Relaxed crystal structures

EuScSb (I4/mmm), relaxed in r2SCAN+rVV10:
{"group": "I4/mmm", "cell": {"a": 4.523, "c": 16.494}, "sites": [["Eu", "4e", 0, 0, 0.1755], ["Sc", "4c", 0, 0.5, 0], ["Sb", "4e", 0, 0, 0.3764]]}

SrScSb (P4/nmm), relaxed in r2SCAN+rVV10:
{"group": "P4/nmm", "origin": 2, "cell": {"a": 4.599, "c": 8.46}, "sites": [["Sc", "2a", 0.75, 0.25, 0], ["Sr", "2c", 0.25, 0.25, 0.3491], ["Sb", "2c", 0.25, 0.25, 0.7603]]}

SrSc2Sb (Cmcm), relaxed in r2SCAN+rVV10:
{"group": "Cmcm", "cell": {"a": 4.608, "b": 21.778, "c": 4.608}, "sites": [["Sb", "4c", 0, 0.1506, 0.25], ["Sr", "4c", 0, 0.3114, 0.25], ["Sc", "4c", 0, 0.5483, 0.25], ["Sc", "4c", 0, 0.9443, 0.25]]}

BaSc3Sb (I4/mmm), relaxed in r2SCAN+rVV10:
{"group": "I4/mmm", "cell": {"a": 4.685, "c": 27.103}, "sites": [["Ba", "4e", 0, 0, 0.1988], ["Sc", "2a", 0, 0, 0], ["Sc", "2b", 0, 0, 0.5], ["Sc", "8g", 0, 0.5, 0.0832], ["Sb", "4e", 0, 0, 0.3407]]}

BaSc2Sb (Cmcm), relaxed in r2SCAN+rVV10:
{"group": "Cmcm", "cell": {"a": 4.674, "b": 22.633, "c": 4.697}, "sites": [["Sb", "4c", 0, 0.1413, 0.25], ["Ba", "4c", 0, 0.3117, 0.25], ["Sc", "4c", 0, 0.5462, 0.25], ["Sc", "4c", 0, 0.9468, 0.25]]}

ScTi2Sb (Cmcm), relaxed in r2SCAN+rVV10:
{"group": "Cmcm", "cell": {"a": 4.02, "b": 19.849, "c": 4.013}, "sites": [["Sb", "4c", 0, 0.1598, 0.25], ["Sc", "4c", 0, 0.3073, 0.25], ["Ti", "4c", 0, 0.5525, 0.25], ["Ti", "4c", 0, 0.9483, 0.25]]}

ScTi3Sb (P4/nmm), relaxed in r2SCAN+rVV10:
{"group": "P4/nmm", "origin": 2, "cell": {"a": 4.041, "c": 11.897}, "sites": [["Ti", "2c", 0.25, 0.25, -0.0026], ["Ti", "4f", 0.75, 0.25, 0.1717], ["Sc", "2c", 0.25, 0.25, 0.4038], ["Sb", "2c", 0.25, 0.25, 0.6504]]}

ScSb (Fm-3m), relaxed in BEEF-vdW:
{"group": "Fm-3m", "cell": {"a": 5.916}, "sites": [["Sc", "4a", 0, 0, 0], ["Sb", "4b", 0.5, 0.5, 0.5]]}

ScTiSb (Cmcm), relaxed in r2SCAN+rVV10:
{"group": "Cmcm", "cell": {"a": 4.08, "b": 31.255, "c": 4.088}, "sites": [["Sb", "4c", 0, 0.1007, 0.25], ["Sc", "4c", 0, 0.2007, 0.25], ["Sb", "4c", 0, 0.2938, 0.25], ["Sc", "4c", 0, 0.3832, 0.25], ["Ti", "4c", 0, 0.5321, 0.25], ["Ti", "4c", 0, 0.9687, 0.25]]}

ScNbSb (Cmcm), relaxed in r2SCAN+rVV10:
{"group": "Cmcm", "cell": {"a": 3.811, "b": 31.783, "c": 4.319}, "sites": [["Sb", "4c", 0, 0.1039, 0.25], ["Sc", "4c", 0, 0.2018, 0.25], ["Sb", "4c", 0, 0.2938, 0.25], ["Sc", "4c", 0, 0.3829, 0.25], ["Nb", "4c", 0, 0.5336, 0.25], ["Nb", "4c", 0, 0.9608, 0.25]]}

ScHfSb (Cmcm), relaxed in r2SCAN+rVV10:
{"group": "Cmcm", "cell": {"a": 4.205, "b": 32.012, "c": 4.208}, "sites": [["Sb", "4c", 0, 0.1067, 0.25], ["Sc", "4c", 0, 0.2026, 0.25], ["Sb", "4c", 0, 0.2928, 0.25], ["Sc", "4c", 0, 0.3799, 0.25], ["Hf", "4c", 0, 0.5357, 0.25], ["Hf", "4c", 0, 0.9656, 0.25]]}

ScVSb (Cmcm), relaxed in r2SCAN+rVV10:
{"group": "Cmcm", "cell": {"a": 4.155, "b": 28.672, "c": 4.24}, "sites": [["Sb", "4c", 0, 0.0914, 0.25], ["Sc", "4c", 0, 0.1989, 0.25], ["Sb", "4c", 0, 0.3001, 0.25], ["Sc", "4c", 0, 0.4003, 0.25], ["V", "4c", 0, 0.5219, 0.25], ["V", "4c", 0, 0.9723, 0.25]]}

Sc2NbSb2 (P4/nmm), relaxed in r2SCAN+rVV10:
{"group": "P4/nmm", "origin": 2, "cell": {"a": 4.105, "c": 13.494}, "sites": [["Nb", "2a", 0.75, 0.25, 0], ["Sb", "2c", 0.25, 0.25, 0.1546], ["Sc", "2c", 0.25, 0.25, 0.3868], ["Sb", "2c", 0.25, 0.25, 0.6014], ["Sc", "2c", 0.25, 0.25, 0.8084]]}

Sc3Hf5Sb4 (Amm2), relaxed in r2SCAN+rVV10:
{"group": "Amm2", "cell": {"a": 4.203, "b": 4.2, "c": 31.789}, "sites": [["Sb", "2a", 0, 0, 0.1067], ["Sc", "2a", 0, 0, 0.2037], ["Sb", "2a", 0, 0, 0.2937], ["Hf", "2a", 0, 0, 0.3821], ["Hf", "2a", 0, 0, 0.5351], ["Hf", "2a", 0, 0, 0.9642], ["Sb", "2b", 0.5, 0, 0.8926], ["Sc", "2b", 0.5, 0, 0.7992], ["Sb", "2b", 0.5, 0, 0.7079], ["Sc", "2b", 0.5, 0, 0.6203], ["Hf", "2b", 0.5, 0, 0.4629], ["Hf", "2b", 0.5, 0, 0.0343]]}
